Relaxed structures: Ta2InSe2S2

Films of Ta2InSe2S2 with (100) faces were cut to different thicknesses. Each has the bulk's composition, and bare surfaces. Indices refer to the conventional cell of the ordered crystal (Imm2). The in-plane lattice was held at the bulk's, and all atoms relaxed.

The (100) surface of Ta2InSe2S2 (Imm2), 5.1 Å film, relaxed in r2SCAN:
21
Lattice="16.0455 0 0 0 5.8852 0 0 0 16.3848" pbc="T T F"
In 8.023 2.98 6
Se 5.745 5.015 6.312
Se 10.301 5.015 6.312
S 2.259 5.12 6.619
S 13.786 5.12 6.619
Ta 3.893 3.49 6.942
Ta 12.152 3.49 6.942
S 5.533 1.981 8.114
S 10.512 1.981 8.114
Ta 3.969 0.02 8.311
Ta 12.076 0.02 8.311
Se 2.14 1.995 8.299
Se 13.905 1.995 8.299
In 0 4.723 8.508
In 8.023 4.247 8.687
Ta 4 3.271 9.557
Ta 12.045 3.271 9.557
Se 5.811 4.999 10.144
Se 10.235 4.999 10.144
S 2.573 5.057 10.14
S 13.473 5.057 10.14

The (100) surface of Ta2InSe2S2 (Imm2), 5.1 Å film, relaxed in PBEsol:
21
Lattice="15.7828 0 0 0 5.8107 0 0 0 16.3848" pbc="T T F"
In 7.891 2.545 6.238
Se 5.799 4.94 6.48
Se 9.984 4.94 6.48
S 2.394 5.062 6.503
S 13.389 5.062 6.503
Ta 3.914 3.319 6.971
Ta 11.869 3.319 6.971
Se 2.055 1.972 8.21
Se 13.728 1.972 8.21
In 0 4.879 8.249
Ta 3.937 0.022 8.279
Ta 11.846 0.022 8.279
S 5.545 1.982 8.259
S 10.238 1.982 8.259
In 7.891 4.415 8.701
Ta 3.868 3.235 9.541
Ta 11.914 3.235 9.541
S 2.394 5.034 10.003
S 13.389 5.034 10.003
Se 5.634 4.969 10.196
Se 10.149 4.969 10.196

The (100) surface of Ta2InSe2S2 (Imm2), 6.8 Å film, relaxed in r2SCAN:
28
Lattice="16.0455 0 0 0 5.8852 0 0 0 18.0751" pbc="T T F"
Se 5.753 5.081 6.288
Se 10.293 5.081 6.288
S 2.265 5.107 6.526
S 13.78 5.107 6.526
Ta 3.932 3.521 6.878
Ta 12.113 3.521 6.878
In 8.023 4 7.755
S 5.493 2.057 8.057
S 10.552 2.057 8.057
In 0 4.476 8.104
Ta 3.98 0.089 8.226
Ta 12.065 0.089 8.226
Se 2.228 2.068 8.154
Se 13.817 2.068 8.154
Ta 4.043 3.031 9.852
Ta 12.002 3.031 9.852
Se 5.795 5.01 9.924
Se 10.25 5.01 9.924
In 8.023 1.536 9.972
S 2.529 5 10.02
S 13.516 5 10.02
In 0 1.062 10.324
Ta 4.091 0.578 11.2
Ta 11.955 0.578 11.2
S 5.758 2.164 11.551
S 10.288 2.164 11.551
Se 2.271 2.139 11.791
Se 13.774 2.139 11.791

The (100) surface of Ta2InSe2S2 (Imm2), 6.8 Å film, relaxed in PBEsol:
28
Lattice="15.7828 0 0 0 5.8107 0 0 0 18.0751" pbc="T T F"
Se 5.657 5.018 6.368
Se 10.126 5.018 6.368
S 2.298 5.046 6.549
S 13.485 5.046 6.549
Ta 3.876 3.357 6.923
Ta 11.906 3.357 6.923
In 7.891 3.973 7.778
In 0 4.479 8
S 5.486 2.054 8.13
S 10.297 2.054 8.13
Ta 3.933 0.129 8.239
Ta 11.85 0.129 8.239
Se 2.118 2.054 8.183
Se 13.665 2.054 8.183
Ta 3.958 3.035 9.839
Ta 11.824 3.035 9.839
S 2.406 4.96 9.948
Se 5.774 4.959 9.895
Se 10.009 4.959 9.895
S 13.377 4.96 9.948
In 7.891 1.573 10.078
In 0 1.064 10.298
Ta 4.015 0.451 11.155
Ta 11.768 0.451 11.155
S 5.593 2.14 11.529
S 10.19 2.14 11.529
Se 2.235 2.112 11.71
Se 13.548 2.112 11.71

The (100) surface of Ta2InSe2S2 (Imm2), 8.5 Å film, relaxed in r2SCAN:
35
Lattice="16.0455 0 0 0 5.8852 0 0 0 19.7655" pbc="T T F"
In 8.023 3.06 6.222
Se 5.872 5.072 6.271
Se 10.173 5.072 6.271
S 2.371 5.188 6.428
S 13.674 5.188 6.428
Ta 4.003 3.611 6.891
Ta 12.042 3.611 6.891
In 0 4.518 7.959
Ta 4.004 0.169 8.239
Ta 12.041 0.169 8.239
Se 2.274 2.144 8.158
S 5.525 2.125 8.176
S 10.521 2.125 8.176
Se 13.772 2.144 8.158
In 8.023 2.681 9.884
Ta 4.005 3.234 9.884
Ta 12.04 3.234 9.884
S 2.459 5.152 9.884
Se 5.802 5.161 9.884
Se 10.243 5.161 9.884
S 13.587 5.152 9.884
Ta 4.005 0.169 11.529
Ta 12.041 0.169 11.529
Se 2.274 2.144 11.611
S 5.525 2.125 11.592
S 10.521 2.125 11.592
Se 13.772 2.144 11.611
In 0 4.518 11.809
Ta 4.004 3.611 12.877
Ta 12.042 3.611 12.877
S 2.371 5.188 13.341
S 13.674 5.188 13.341
In 8.023 3.059 13.547
Se 5.872 5.072 13.497
Se 10.173 5.072 13.497

The (100) surface of Ta2InSe2S2 (Imm2), 8.5 Å film, relaxed in PBEsol:
35
Lattice="15.7828 0 0 0 5.8107 0 0 0 19.7655" pbc="T T F"
In 7.891 3.104 6.442
Se 5.718 5.058 6.353
Se 10.065 5.058 6.353
S 2.275 5.103 6.511
S 13.508 5.103 6.511
Ta 3.898 3.5 6.917
Ta 11.885 3.5 6.917
In 0 4.398 8.034
Se 2.163 2.106 8.192
S 5.445 2.106 8.212
S 10.338 2.106 8.212
Se 13.62 2.106 8.192
Ta 3.917 0.174 8.264
Ta 11.866 0.174 8.264
In 7.891 2.739 9.88
Ta 3.909 3.193 9.884
Ta 11.873 3.193 9.884
S 2.351 5.084 9.885
Se 5.724 5.097 9.881
Se 10.059 5.097 9.881
S 13.431 5.084 9.885
Ta 3.92 0.173 11.503
Ta 11.862 0.173 11.503
Se 2.167 2.106 11.581
S 5.448 2.107 11.554
S 10.335 2.107 11.554
Se 13.616 2.106 11.581
In 0 4.396 11.739
Ta 3.904 3.503 12.851
Ta 11.879 3.503 12.851
In 7.891 3.091 13.333
S 2.279 5.104 13.26
S 13.503 5.104 13.26
Se 5.727 5.058 13.41
Se 10.055 5.058 13.41
